Relaxed structures from a DFT study of Ge on Ga's site at the threading edge (a-type) dislocation in GaN (P63mc)

They can include metastable forms and reference structures, such as a clean host or a free molecule. Learned potentials proposed many of the starting structures, and made any amorphous part.

The defect in the dipole's cell (Ga339GeN340, charge -1), relaxed in r2SCAN:
680
Lattice="27.1054 0 -0.0001 1.511 27.6512 -0.0001 0 0 10.3674" pbc="T T T"
Ga 19.521 1.543 0
Ga 16.191 1.605 0.001
Ga 22.858 1.596 0.001
Ga 12.822 1.767 0.002
Ga 26.247 1.754 0.002
Ga 2.555 1.94 0.003
Ga 9.427 1.95 0.003
Ga 5.995 2.127 0
Ga 17.883 4.287 0
Ga 21.161 4.275 0
Ga 4.121 4.739 0.004
Ga 7.867 4.755 0.004
Ga 19.522 7.012 0
Ga 22.718 7.035 -0.001
Ga 16.336 7.074 0
Ga 10.044 7.401 0
Ga 17.975 9.809 0.002
Ga 21.073 9.776 0.001
Ga 14.913 9.944 0.003
Ga 24.163 9.854 0.002
Ga 27.192 10.047 0.002
Ga 11.897 10.131 0.004
Ga 8.969 10.416 0
Ga 16.498 12.697 0.001
Ga 13.503 12.898 0.003
Ga 1.442 13.06 0
Ga 10.528 13.124 0.004
Ga 4.45 13.267 0.002
Ga 7.514 13.286 0.004
Ga 15.08 15.668 0.001
Ga 12.08 15.863 0.006
Ga 2.894 15.975 0.004
Ga 9.046 16.014 0.007
Ga 5.968 16.056 0.005
Ga 16.734 18.419 0.004
Ga 25.327 18.479 0.005
Ga 13.698 18.605 0.008
Ga 1.272 18.684 0.005
Ga 10.621 18.747 0.008
Ga 4.378 18.796 0.006
Ga 7.506 18.816 0.007
Ga 2.663 21.492 0.003
Ga 9.113 21.545 0.005
Ga 12.328 21.451 0.004
Ga 5.895 21.561 0.004
Ga 21.035 23.682 0.002
Ga 17.523 23.883 0
Ga 24.55 23.906 0.005
Ga 14.137 24.078 0.003
Ga 27.954 24.103 0.003
Ga 4.2 24.248 0.003
Ga 10.804 24.232 0.003
Ga 7.505 24.29 0.003
Ga 19.347 26.478 0
Ga 22.719 26.482 0
Ga 15.94 26.655 0.003
Ga 26.141 26.663 0.004
Ga 2.445 26.847 0.003
Ga 12.551 26.841 0.003
Ga 5.835 27 0.002
Ga 9.174 26.998 0.002
N 17.977 9.814 1.947
N 21.076 9.778 1.945
N 24.168 9.858 1.945
N 14.907 9.953 1.949
N 11.878 10.143 1.949
N 27.21 10.052 1.944
N 3.035 10.376 1.927
N 8.943 10.418 1.929
N 5.988 10.651 1.905
N 19.524 12.561 1.934
N 22.571 12.583 1.932
N 16.504 12.706 1.941
N 25.582 12.773 1.937
N 13.508 12.914 1.947
N 1.436 13.067 1.939
N 10.532 13.135 1.943
N 4.438 13.293 1.933
N 7.527 13.313 1.935
N 21.032 15.293 1.909
N 18.05 15.44 1.923
N 24.022 15.471 1.92
N 15.081 15.685 1.944
N 26.975 15.784 1.939
N 12.085 15.88 1.947
N 2.888 15.991 1.942
N 9.057 16.031 1.945
N 5.97 16.068 1.944
N 19.578 18.139 1.881
N 22.478 18.119 1.871
N 16.689 18.439 1.941
N 25.365 18.501 1.938
N 13.678 18.623 1.948
N 1.291 18.698 1.944
N 4.387 18.803 1.949
N 18.631 21.102 1.918
N 23.447 21.165 1.905
N 15.478 21.303 1.94
N 26.602 21.352 1.937
N 19.52 1.522 1.966
N 16.194 1.581 1.967
N 22.856 1.569 1.967
N 12.819 1.745 1.967
N 26.251 1.729 1.967
N 2.562 1.917 1.97
N 9.421 1.93 1.97
N 5.995 2.095 1.977
N 17.882 4.273 1.962
N 21.163 4.26 1.961
N 24.47 4.333 1.963
N 14.589 4.368 1.964
N 0.729 4.497 1.966
N 11.244 4.535 1.967
N 4.168 4.711 1.975
N 7.819 4.73 1.976
N 19.524 7.006 1.955
N 22.731 7.029 1.955
N 16.324 7.071 1.957
N 25.953 7.143 1.956
N 13.123 7.21 1.959
N 2.092 7.361 1.955
N 9.894 7.412 1.957
N 5.211 7.798 1.955
N 6.78 7.808 1.956
N 7.509 18.823 1.951
N 10.618 18.759 1.951
N 2.695 21.492 1.951
N 9.107 21.544 1.956
N 12.299 21.455 1.953
N 5.904 21.558 1.955
N 21.028 23.616 1.983
N 17.504 23.862 1.967
N 24.576 23.895 1.968
N 14.121 24.067 1.963
N 27.974 24.091 1.962
N 4.208 24.234 1.963
N 10.799 24.22 1.963
N 7.507 24.278 1.963
N 19.349 26.446 1.972
N 22.715 26.448 1.972
N 15.938 26.63 1.967
N 26.147 26.638 1.967
N 2.45 26.823 1.966
N 12.548 26.821 1.966
N 5.834 26.978 1.969
N 9.177 26.977 1.969
Ga 17.851 0.657 2.593
Ga 21.191 0.657 2.593
Ga 14.473 0.819 2.594
Ga 24.586 0.821 2.595
Ga 0.89 1.006 2.596
Ga 11.084 1.007 2.596
Ga 4.309 1.179 2.594
Ga 7.68 1.179 2.594
Ga 16.219 3.43 2.594
Ga 19.52 3.371 2.593
Ga 22.828 3.416 2.594
Ga 12.884 3.586 2.595
Ga 26.184 3.566 2.595
Ga 2.482 3.756 2.599
Ga 9.5 3.772 2.599
Ga 5.995 3.972 2.6
Ga 17.909 6.118 2.594
Ga 21.134 6.103 2.594
Ga 14.688 6.213 2.594
Ga 24.371 6.175 2.593
Ga 0.526 6.334 2.593
Ga 11.451 6.377 2.594
Ga 3.817 6.535 2.595
Ga 8.176 6.556 2.597
Ga 19.52 8.848 2.595
Ga 16.403 8.915 2.597
Ga 22.648 8.869 2.595
Ga 25.755 8.982 2.597
Ga 13.326 9.056 2.598
Ga 1.699 9.188 2.599
Ga 10.292 9.246 2.6
Ga 4.61 9.555 2.594
Ga 7.378 9.571 2.594
Ga 21.057 11.611 2.591
Ga 17.98 11.65 2.594
Ga 24.129 11.694 2.592
Ga 14.947 11.8 2.595
Ga 27.15 11.897 2.593
Ga 11.947 11.997 2.596
Ga 3.005 12.199 2.595
Ga 8.973 12.24 2.596
Ga 5.987 12.407 2.596
Ga 19.509 14.383 2.587
Ga 22.574 14.405 2.584
Ga 16.504 14.545 2.59
Ga 25.579 14.61 2.589
Ga 13.525 14.766 2.595
Ga 1.435 14.901 2.594
Ga 10.529 14.968 2.597
Ga 4.445 15.099 2.598
Ga 7.506 15.119 2.598
Ga 21.043 17.091 2.562
Ga 18.062 17.261 2.6
Ga 24.006 17.296 2.589
Ga 15.127 17.533 2.597
Ga 26.935 17.624 2.595
Ga 12.111 17.719 2.597
Ga 2.862 17.815 2.597
Ga 5.952 17.89 2.597
Ga 9.05 17.855 2.598
Ge 19.919 19.898 2.601
Ga 22.222 19.898 2.64
Ga 16.959 20.256 2.614
Ga 25.101 20.325 2.594
Ga 1.133 20.524 2.587
Ga 13.842 20.457 2.589
Ga 4.316 20.631 2.592
Ga 10.681 20.59 2.592
Ga 7.503 20.652 2.594
Ga 19.152 22.895 2.6
Ga 22.93 22.908 2.605
Ga 15.743 23.114 2.592
Ga 26.337 23.158 2.59
Ga 2.573 23.317 2.591
Ga 12.421 23.283 2.592
Ga 5.867 23.39 2.593
Ga 9.14 23.377 2.593
Ga 21.032 25.517 2.593
Ga 17.597 25.7 2.591
Ga 24.479 25.721 2.593
Ga 14.199 25.898 2.593
Ga 27.893 25.917 2.593
Ga 4.172 26.07 2.593
Ga 7.505 26.119 2.593
Ga 10.832 26.059 2.593
N 19.515 19.739 4.345
N 17.913 6.121 4.548
N 21.127 6.108 4.547
N 14.711 6.212 4.547
N 24.347 6.179 4.546
N 0.447 6.325 4.543
N 11.534 6.363 4.545
N 3.562 6.493 4.524
N 8.438 6.513 4.526
N 19.516 8.838 4.539
N 16.404 8.901 4.54
N 22.642 8.859 4.538
N 13.339 9.036 4.54
N 25.74 8.966 4.537
N 1.664 9.164 4.534
N 10.333 9.221 4.537
N 4.539 9.538 4.506
N 7.453 9.555 4.507
N 17.968 11.627 4.533
N 21.056 11.591 4.53
N 24.138 11.671 4.531
N 14.931 11.77 4.537
N 27.164 11.871 4.533
N 11.94 11.973 4.54
N 3.005 12.19 4.526
N 8.978 12.231 4.529
N 5.989 12.369 4.516
N 19.499 14.348 4.517
N 22.586 14.371 4.515
N 16.47 14.499 4.527
N 25.609 14.573 4.525
N 13.506 14.739 4.539
N 1.452 14.884 4.532
N 10.517 14.953 4.537
N 4.456 15.078 4.531
N 7.499 15.099 4.533
N 21.039 17.043 4.476
N 18.015 17.178 4.516
N 24.046 17.235 4.51
N 15.109 17.509 4.538
N 26.953 17.604 4.534
N 12.097 17.702 4.543
N 2.875 17.801 4.538
N 9.04 17.843 4.542
N 5.954 17.88 4.54
N 22.385 19.825 4.484
N 25.185 20.338 4.534
N 1.17 20.526 4.542
N 13.795 20.456 4.545
N 4.327 20.634 4.546
N 10.662 20.589 4.547
N 7.5 20.654 4.547
N 17.847 0.683 4.561
N 21.194 0.686 4.561
N 14.469 0.852 4.558
N 24.588 0.858 4.558
N 0.891 1.041 4.56
N 11.081 1.038 4.56
N 4.315 1.215 4.565
N 7.674 1.214 4.565
N 16.219 3.447 4.555
N 19.519 3.387 4.555
N 22.827 3.437 4.555
N 12.89 3.603 4.556
N 26.177 3.588 4.555
N 2.471 3.773 4.563
N 9.512 3.785 4.564
N 5.996 4.034 4.576
N 16.853 20.284 4.551
N 19.155 22.926 4.563
N 22.918 22.962 4.568
N 15.734 23.154 4.56
N 26.344 23.197 4.558
N 2.579 23.343 4.555
N 12.413 23.305 4.557
N 5.869 23.408 4.554
N 9.136 23.393 4.555
N 21.032 25.547 4.569
N 17.592 25.742 4.558
N 24.482 25.766 4.559
N 14.193 25.937 4.557
N 27.898 25.959 4.557
N 4.178 26.104 4.559
N 7.505 26.144 4.558
N 10.825 26.089 4.559
Ga 4.884 7.716 5.09
Ga 7.11 7.731 5.091
Ga 19.593 18.089 5.142
Ga 18.601 21.093 5.15
Ga 19.521 1.541 5.183
Ga 16.192 1.603 5.184
Ga 22.857 1.595 5.184
Ga 12.821 1.769 5.185
Ga 26.248 1.757 5.186
Ga 2.556 1.942 5.186
Ga 9.425 1.953 5.186
Ga 5.995 2.129 5.184
Ga 17.884 4.286 5.183
Ga 21.16 4.274 5.183
Ga 14.596 4.381 5.182
Ga 24.462 4.351 5.182
Ga 0.709 4.511 5.181
Ga 11.265 4.545 5.18
Ga 4.121 4.739 5.187
Ga 7.867 4.757 5.188
Ga 19.522 7.011 5.183
Ga 22.717 7.034 5.183
Ga 16.336 7.072 5.183
Ga 25.907 7.145 5.181
Ga 13.169 7.206 5.182
Ga 1.945 7.353 5.182
Ga 10.044 7.401 5.183
Ga 17.975 9.806 5.185
Ga 21.073 9.774 5.184
Ga 14.91 9.938 5.187
Ga 24.163 9.852 5.185
Ga 27.194 10.042 5.186
Ga 11.896 10.129 5.187
Ga 3.011 10.376 5.182
Ga 8.969 10.415 5.183
Ga 5.99 10.575 5.172
Ga 19.521 12.548 5.182
Ga 22.577 12.572 5.181
Ga 16.49 12.682 5.185
Ga 25.593 12.757 5.183
Ga 13.501 12.895 5.185
Ga 1.443 13.057 5.183
Ga 10.527 13.123 5.187
Ga 4.451 13.265 5.186
Ga 7.514 13.285 5.187
Ga 21.037 15.284 5.165
Ga 18.031 15.397 5.183
Ga 24.036 15.452 5.178
Ga 15.074 15.664 5.181
Ga 26.982 15.769 5.179
Ga 12.076 15.862 5.188
Ga 2.897 15.973 5.187
Ga 9.045 16.013 5.19
Ga 5.969 16.054 5.189
Ga 22.465 18.132 5.157
Ga 16.706 18.427 5.166
Ga 25.345 18.493 5.161
Ga 13.676 18.609 5.188
Ga 1.289 18.688 5.185
Ga 10.611 18.748 5.191
Ga 4.386 18.797 5.189
Ga 7.505 18.816 5.19
Ga 23.443 21.121 5.169
Ga 15.423 21.319 5.2
Ga 26.631 21.361 5.191
Ga 2.705 21.5 5.188
Ga 9.1 21.549 5.189
Ga 12.279 21.459 5.19
Ga 5.904 21.564 5.189
Ga 21.042 23.642 5.188
Ga 17.502 23.895 5.186
Ga 24.571 23.921 5.187
Ga 14.117 24.098 5.187
Ga 27.972 24.122 5.186
Ga 10.795 24.24 5.187
Ga 4.208 24.256 5.187
Ga 7.505 24.295 5.187
Ga 19.347 26.47 5.182
Ga 22.72 26.474 5.182
Ga 15.936 26.661 5.186
Ga 26.147 26.67 5.187
Ga 12.546 26.849 5.187
Ga 2.45 26.854 5.187
Ga 5.837 27.004 5.186
Ga 9.173 27.002 5.186
N 19.521 1.524 7.149
N 17.882 4.274 7.146
N 21.163 4.26 7.145
N 24.47 4.333 7.146
N 14.588 4.368 7.147
N 0.73 4.497 7.15
N 19.524 7.006 7.139
N 22.731 7.028 7.139
N 16.324 7.071 7.141
N 25.953 7.143 7.14
N 13.122 7.21 7.143
N 2.092 7.361 7.139
N 9.893 7.413 7.141
N 5.212 7.798 7.139
N 6.78 7.808 7.14
N 17.977 9.813 7.131
N 21.076 9.777 7.129
N 24.169 9.857 7.129
N 14.906 9.951 7.134
N 11.878 10.143 7.133
N 27.211 10.051 7.129
N 3.035 10.376 7.111
N 8.943 10.417 7.113
N 5.988 10.65 7.089
N 19.525 12.559 7.117
N 22.572 12.581 7.116
N 16.5 12.701 7.127
N 25.583 12.771 7.123
N 13.507 12.913 7.131
N 1.436 13.066 7.122
N 10.532 13.134 7.127
N 4.439 13.293 7.117
N 7.526 13.313 7.118
N 21.035 15.293 7.088
N 18.041 15.424 7.117
N 24.027 15.466 7.112
N 15.078 15.683 7.127
N 26.977 15.782 7.122
N 12.083 15.879 7.131
N 2.889 15.99 7.126
N 9.056 16.031 7.129
N 5.971 16.068 7.128
N 19.57 18.108 7.064
N 22.49 18.117 7.083
N 16.68 18.44 7.115
N 25.375 18.501 7.109
N 13.672 18.624 7.132
N 1.297 18.699 7.128
N 4.389 18.804 7.133
N 7.509 18.823 7.135
N 10.615 18.76 7.135
N 18.543 21.149 7.098
N 23.518 21.182 7.121
N 26.624 21.355 7.145
N 2.703 21.493 7.141
N 9.105 21.545 7.142
N 12.289 21.456 7.143
N 5.905 21.559 7.141
N 14.116 24.073 7.148
N 27.976 24.094 7.147
N 4.208 24.235 7.147
N 10.797 24.222 7.148
N 7.506 24.279 7.148
N 16.193 1.583 7.151
N 22.856 1.571 7.15
N 12.817 1.747 7.151
N 26.252 1.73 7.15
N 2.562 1.918 7.154
N 9.42 1.931 7.154
N 5.995 2.095 7.161
N 11.244 4.536 7.151
N 4.168 4.712 7.159
N 7.819 4.73 7.16
N 15.445 21.312 7.154
N 21.03 23.621 7.162
N 17.493 23.884 7.152
N 24.58 23.906 7.152
N 19.348 26.45 7.154
N 22.716 26.451 7.154
N 15.934 26.637 7.151
N 26.149 26.641 7.151
N 2.451 26.824 7.15
N 12.547 26.823 7.151
N 5.834 26.978 7.153
N 9.177 26.978 7.153
Ga 19.916 19.945 7.598
Ga 22.154 19.96 7.596
Ga 21.035 17.099 7.731
Ga 17.851 0.66 7.775
Ga 21.192 0.659 7.775
Ga 14.472 0.823 7.778
Ga 24.586 0.823 7.779
Ga 0.89 1.007 7.781
Ga 11.083 1.009 7.781
Ga 4.309 1.179 7.778
Ga 7.679 1.18 7.778
Ga 16.219 3.431 7.777
Ga 19.52 3.372 7.777
Ga 22.828 3.417 7.777
Ga 12.883 3.587 7.779
Ga 26.184 3.566 7.779
Ga 2.482 3.756 7.783
Ga 9.499 3.773 7.783
Ga 5.995 3.973 7.784
Ga 17.909 6.118 7.778
Ga 21.134 6.103 7.777
Ga 14.688 6.213 7.778
Ga 24.371 6.175 7.777
Ga 0.527 6.334 7.777
Ga 11.451 6.377 7.778
Ga 3.817 6.535 7.779
Ga 8.176 6.556 7.781
Ga 19.52 8.847 7.778
Ga 16.403 8.914 7.781
Ga 22.648 8.868 7.778
Ga 25.755 8.981 7.781
Ga 13.325 9.055 7.782
Ga 1.699 9.187 7.783
Ga 10.292 9.246 7.784
Ga 4.61 9.555 7.777
Ga 7.378 9.571 7.777
Ga 17.98 11.65 7.777
Ga 21.057 11.611 7.774
Ga 24.129 11.693 7.776
Ga 14.945 11.797 7.78
Ga 27.151 11.896 7.777
Ga 11.947 11.997 7.78
Ga 3.006 12.199 7.778
Ga 8.973 12.24 7.78
Ga 5.987 12.407 7.78
Ga 19.514 14.382 7.766
Ga 22.572 14.405 7.764
Ga 16.497 14.539 7.776
Ga 25.583 14.608 7.772
Ga 13.524 14.765 7.777
Ga 1.437 14.9 7.776
Ga 10.528 14.968 7.78
Ga 4.446 15.098 7.781
Ga 7.506 15.119 7.782
Ga 18.057 17.257 7.751
Ga 24.018 17.296 7.754
Ga 15.126 17.534 7.771
Ga 26.939 17.624 7.769
Ga 12.109 17.718 7.78
Ga 2.865 17.814 7.779
Ga 5.953 17.89 7.781
Ga 9.049 17.855 7.782
Ga 16.951 20.262 7.765
Ga 25.116 20.313 7.773
Ga 1.143 20.521 7.78
Ga 13.829 20.454 7.783
Ga 4.319 20.631 7.779
Ga 10.677 20.59 7.78
Ga 7.502 20.652 7.78
Ga 19.145 22.893 7.758
Ga 22.928 22.916 7.768
Ga 15.744 23.124 7.774
Ga 26.335 23.161 7.772
Ga 2.573 23.318 7.775
Ga 12.421 23.285 7.776
Ga 5.867 23.391 7.777
Ga 9.139 23.378 7.778
Ga 21.032 25.521 7.768
Ga 17.595 25.711 7.776
Ga 24.479 25.727 7.777
Ga 14.198 25.901 7.779
Ga 27.893 25.918 7.779
Ga 4.172 26.071 7.778
Ga 7.505 26.12 7.778
Ga 10.832 26.06 7.778
N 17.846 0.688 9.744
N 21.196 0.69 9.744
N 14.471 0.848 9.743
N 24.586 0.853 9.742
N 0.889 1.036 9.744
N 11.084 1.032 9.745
N 4.314 1.212 9.749
N 7.675 1.211 9.749
N 16.219 3.448 9.739
N 19.519 3.389 9.739
N 22.827 3.438 9.738
N 12.89 3.602 9.74
N 26.176 3.586 9.739
N 2.47 3.771 9.747
N 9.513 3.784 9.748
N 17.913 6.122 9.731
N 21.127 6.109 9.731
N 14.711 6.213 9.731
N 24.347 6.179 9.73
N 0.446 6.325 9.727
N 11.535 6.364 9.729
N 3.561 6.493 9.708
N 8.438 6.513 9.71
N 19.516 8.84 9.723
N 16.404 8.903 9.724
N 22.642 8.861 9.722
N 13.342 9.039 9.725
N 25.74 8.968 9.721
N 1.662 9.167 9.718
N 10.333 9.222 9.721
N 4.539 9.539 9.69
N 7.453 9.555 9.691
N 17.968 11.63 9.716
N 21.056 11.594 9.714
N 24.139 11.673 9.714
N 14.938 11.78 9.722
N 27.158 11.88 9.718
N 11.942 11.975 9.723
N 3.004 12.192 9.71
N 8.979 12.233 9.713
N 5.989 12.37 9.7
N 19.499 14.349 9.699
N 22.587 14.371 9.697
N 16.491 14.527 9.715
N 25.593 14.595 9.711
N 13.515 14.744 9.722
N 1.446 14.888 9.715
N 10.521 14.955 9.721
N 4.454 15.081 9.715
N 7.5 15.101 9.717
N 21.036 17.014 9.653
N 18.081 17.251 9.687
N 23.998 17.29 9.686
N 15.142 17.518 9.72
N 26.927 17.611 9.715
N 12.113 17.706 9.727
N 2.862 17.804 9.722
N 9.046 17.846 9.726
N 5.951 17.883 9.725
N 20.247 19.864 9.675
N 21.817 19.875 9.675
N 17.117 20.253 9.726
N 24.956 20.305 9.727
N 13.886 20.45 9.739
N 28.197 20.521 9.734
N 4.303 20.634 9.733
N 10.693 20.589 9.735
N 7.502 20.655 9.734
N 19.2 22.931 9.737
N 22.866 22.959 9.74
N 15.77 23.134 9.742
N 26.31 23.178 9.739
N 2.565 23.336 9.738
N 12.429 23.297 9.74
N 5.865 23.405 9.738
N 9.141 23.39 9.739
N 21.031 25.568 9.748
N 17.6 25.734 9.745
N 24.472 25.754 9.745
N 14.201 25.923 9.743
N 27.889 25.946 9.743
N 4.174 26.098 9.743
N 7.505 26.14 9.743
N 10.829 26.083 9.744
N 5.996 4.032 9.76
Ga 4.884 7.716 10.274
Ga 7.11 7.731 10.275
Ga 19.654 18.109 10.327
Ga 22.414 18.123 10.334
Ga 18.856 21.094 10.344
Ga 14.595 4.381 10.366
Ga 24.462 4.351 10.366
Ga 0.708 4.511 10.364
Ga 11.265 4.545 10.364
Ga 25.908 7.147 10.365
Ga 13.169 7.209 10.366
Ga 1.944 7.354 10.366
Ga 3.011 10.377 10.366
Ga 5.989 10.576 10.355
Ga 19.519 12.549 10.366
Ga 22.578 12.572 10.365
Ga 25.586 12.769 10.366
Ga 21.038 15.267 10.355
Ga 18.056 15.432 10.358
Ga 24.017 15.474 10.359
Ga 26.978 15.772 10.366
Ga 23.205 21.12 10.357
Ga 15.565 21.287 10.364
Ga 26.51 21.335 10.363
